Relaxed structures: P63/mmc Os(0001) on F-43m BAs(110)

10 cells of Os(0001) on 4 of BAs(110), with [1-100] along [001]; the film is strained by +1.2% and −0.9% in the plane and +0.1% along its normal. The learned potential PET-MAD placed the film on the substrate, for up to three pairs of terminations. DFT then relaxed up to 6 Å on each side of the interface, with the rest of the substrate held and the rest of the film rigid, and the same atoms of each slab alone.

The interface (As56B56Os60), relaxed in r2SCAN+rVV10:
172
Lattice="0 4.7805 0 -13.5212 0 0 0 0 48" pbc="T T F"
As -10.144 1.116 6.554
As -6.764 1.116 6.554
As -3.384 1.116 6.554
As -0.004 1.116 6.554
B -11.834 2.119 7.081
B -8.454 2.119 7.081
B -5.073 2.119 7.081
B -1.693 2.119 7.081
As -11.831 3.611 8.396
As -8.451 3.611 8.396
As -5.071 3.611 8.396
As -1.69 3.611 8.396
B -10.142 4.776 8.38
B -6.762 4.776 8.38
B -3.381 4.776 8.38
B -0.001 4.776 8.38
As -13.519 1.188 10.082
As -10.138 1.188 10.082
As -6.758 1.188 10.082
As -3.378 1.188 10.082
B -11.829 2.383 10.098
B -8.448 2.383 10.098
B -5.068 2.383 10.098
B -1.688 2.383 10.098
B -10.141 0 11.774
B -6.761 0 11.774
B -3.38 0 11.774
B 0 0 11.774
As -11.831 3.585 11.774
As -8.451 3.585 11.774
As -5.07 3.585 11.774
As -1.69 3.585 11.774
As -10.141 1.195 13.464
As -6.761 1.195 13.464
As -3.38 1.195 13.464
As 0 1.195 13.464
B -11.831 2.39 13.464
B -8.451 2.39 13.464
B -5.07 2.39 13.464
B -1.69 2.39 13.464
B -10.141 0 15.154
B -6.761 0 15.154
B -3.38 0 15.154
B 0 0 15.154
As -11.831 3.585 15.154
As -8.451 3.585 15.154
As -5.07 3.585 15.154
As -1.69 3.585 15.154
As -10.141 1.195 16.844
As -6.761 1.195 16.844
As -3.38 1.195 16.844
As 0 1.195 16.844
B -11.831 2.39 16.844
B -8.451 2.39 16.844
B -5.07 2.39 16.844
B -1.69 2.39 16.844
B -10.141 0 18.535
B -6.761 0 18.535
B -3.38 0 18.535
B 0 0 18.535
As -11.831 3.585 18.535
As -8.451 3.585 18.535
As -5.07 3.585 18.535
As -1.69 3.585 18.535
As -10.141 1.195 20.225
As -6.761 1.195 20.225
As -3.38 1.195 20.225
As 0 1.195 20.225
B -11.831 2.39 20.225
B -8.451 2.39 20.225
B -5.07 2.39 20.225
B -1.69 2.39 20.225
B -10.141 0 21.915
B -6.761 0 21.915
B -3.38 0 21.915
B 0 0 21.915
As -11.831 3.585 21.915
As -8.451 3.585 21.915
As -5.07 3.585 21.915
As -1.69 3.585 21.915
As -10.141 1.195 23.605
As -6.761 1.195 23.605
As -3.38 1.195 23.605
As 0 1.195 23.605
B -11.831 2.39 23.605
B -8.451 2.39 23.605
B -5.07 2.39 23.605
B -1.69 2.39 23.605
B -13.511 0.006 25.291
B -3.391 0.006 25.291
As -11.82 3.582 25.291
As -8.451 3.57 25.294
As -5.081 3.582 25.291
As -1.69 3.609 25.274
B -10.135 4.767 25.307
B -6.767 4.767 25.307
B -8.451 2.317 26.929
B -11.802 2.357 26.945
B -5.1 2.357 26.945
B -1.69 2.388 26.899
As -10.137 1.148 27.041
As -6.765 1.149 27.041
As -3.372 1.228 26.976
As -0.008 1.228 26.976
B -3.338 0.038 28.598
B -0.042 0.038 28.598
As -11.945 3.579 28.608
As -4.957 3.579 28.608
As -1.69 3.608 28.561
As -8.45 3.424 28.67
B -10.133 0.002 28.814
B -6.768 0.003 28.814
Os -8.451 0.271 30.733
Os -11.13 0.267 30.775
Os -5.771 0.267 30.774
Os -3.062 0.29 30.791
Os -0.319 0.29 30.791
Os -12.492 2.645 30.83
Os -9.784 2.622 30.811
Os -7.119 2.622 30.81
Os -4.41 2.645 30.83
Os -1.691 2.655 30.837
Os -11.161 1.82 32.89
Os -8.451 1.825 32.858
Os -5.741 1.82 32.89
Os -3.041 1.813 32.924
Os -0.34 1.813 32.924
Os -12.522 4.217 32.902
Os -9.808 4.227 32.863
Os -7.094 4.227 32.863
Os -4.38 4.217 32.902
Os -1.69 4.217 32.915
Os -11.152 0.233 35.024
Os -8.451 0.235 35.013
Os -5.75 0.233 35.024
Os -3.042 0.236 35.037
Os -0.339 0.236 35.037
Os -12.501 2.626 35.039
Os -9.802 2.627 35.024
Os -7.1 2.627 35.024
Os -4.401 2.626 35.039
Os -1.691 2.632 35.045
Os -11.155 1.827 37.226
Os -8.451 1.827 37.226
Os -5.747 1.827 37.226
Os -3.043 1.827 37.226
Os -0.338 1.827 37.226
Os -12.508 4.217 37.226
Os -9.803 4.217 37.226
Os -7.099 4.217 37.226
Os -4.395 4.217 37.226
Os -1.691 4.217 37.226
Os -11.153 0.235 39.406
Os -8.449 0.235 39.406
Os -5.745 0.235 39.406
Os -3.04 0.235 39.406
Os -0.336 0.235 39.406
Os -12.505 2.626 39.406
Os -9.801 2.626 39.406
Os -7.097 2.626 39.406
Os -4.392 2.626 39.406
Os -1.688 2.626 39.406
Os -11.152 1.815 41.491
Os -8.448 1.815 41.491
Os -5.744 1.815 41.491
Os -3.04 1.815 41.491
Os -0.336 1.815 41.491
Os -12.505 4.205 41.491
Os -9.8 4.205 41.491
Os -7.096 4.205 41.491
Os -4.392 4.205 41.491
Os -1.688 4.205 41.491

The strained slab of P63/mmc Os(0001) alone (Os60), relaxed in r2SCAN+rVV10:
60
Lattice="0 4.7805 0 -13.5212 0 0 0 0 24" pbc="T T F"
Os -11.156 0.185 6.663
Os -8.452 0.185 6.663
Os -5.748 0.185 6.663
Os -3.044 0.185 6.663
Os -0.34 0.185 6.663
Os -12.508 2.575 6.663
Os -9.804 2.575 6.663
Os -7.1 2.575 6.663
Os -4.396 2.575 6.663
Os -1.692 2.575 6.663
Os -11.156 1.771 8.735
Os -8.452 1.771 8.735
Os -5.748 1.771 8.735
Os -3.044 1.771 8.735
Os -0.34 1.771 8.735
Os -12.509 4.161 8.735
Os -9.804 4.161 8.735
Os -7.1 4.161 8.735
Os -4.396 4.161 8.735
Os -1.692 4.161 8.735
Os -11.156 0.185 10.883
Os -8.452 0.185 10.883
Os -5.748 0.185 10.883
Os -3.044 0.185 10.883
Os -0.34 0.185 10.883
Os -12.509 2.576 10.883
Os -9.804 2.576 10.883
Os -7.1 2.576 10.883
Os -4.396 2.576 10.883
Os -1.692 2.576 10.883
Os -11.157 1.775 13.077
Os -8.452 1.775 13.077
Os -5.748 1.775 13.077
Os -3.044 1.775 13.077
Os -0.34 1.775 13.077
Os -12.509 4.165 13.077
Os -9.804 4.165 13.077
Os -7.1 4.165 13.077
Os -4.396 4.165 13.077
Os -1.692 4.165 13.077
Os -11.154 0.184 15.257
Os -8.45 0.184 15.257
Os -5.746 0.184 15.257
Os -3.042 0.184 15.257
Os -0.337 0.184 15.257
Os -12.506 2.574 15.257
Os -9.802 2.574 15.257
Os -7.098 2.574 15.257
Os -4.394 2.574 15.257
Os -1.689 2.574 15.257
Os -11.154 1.764 17.342
Os -8.449 1.764 17.342
Os -5.745 1.764 17.342
Os -3.041 1.764 17.342
Os -0.337 1.764 17.342
Os -12.506 4.154 17.342
Os -9.802 4.154 17.342
Os -7.097 4.154 17.342
Os -4.393 4.154 17.342
Os -1.689 4.154 17.342
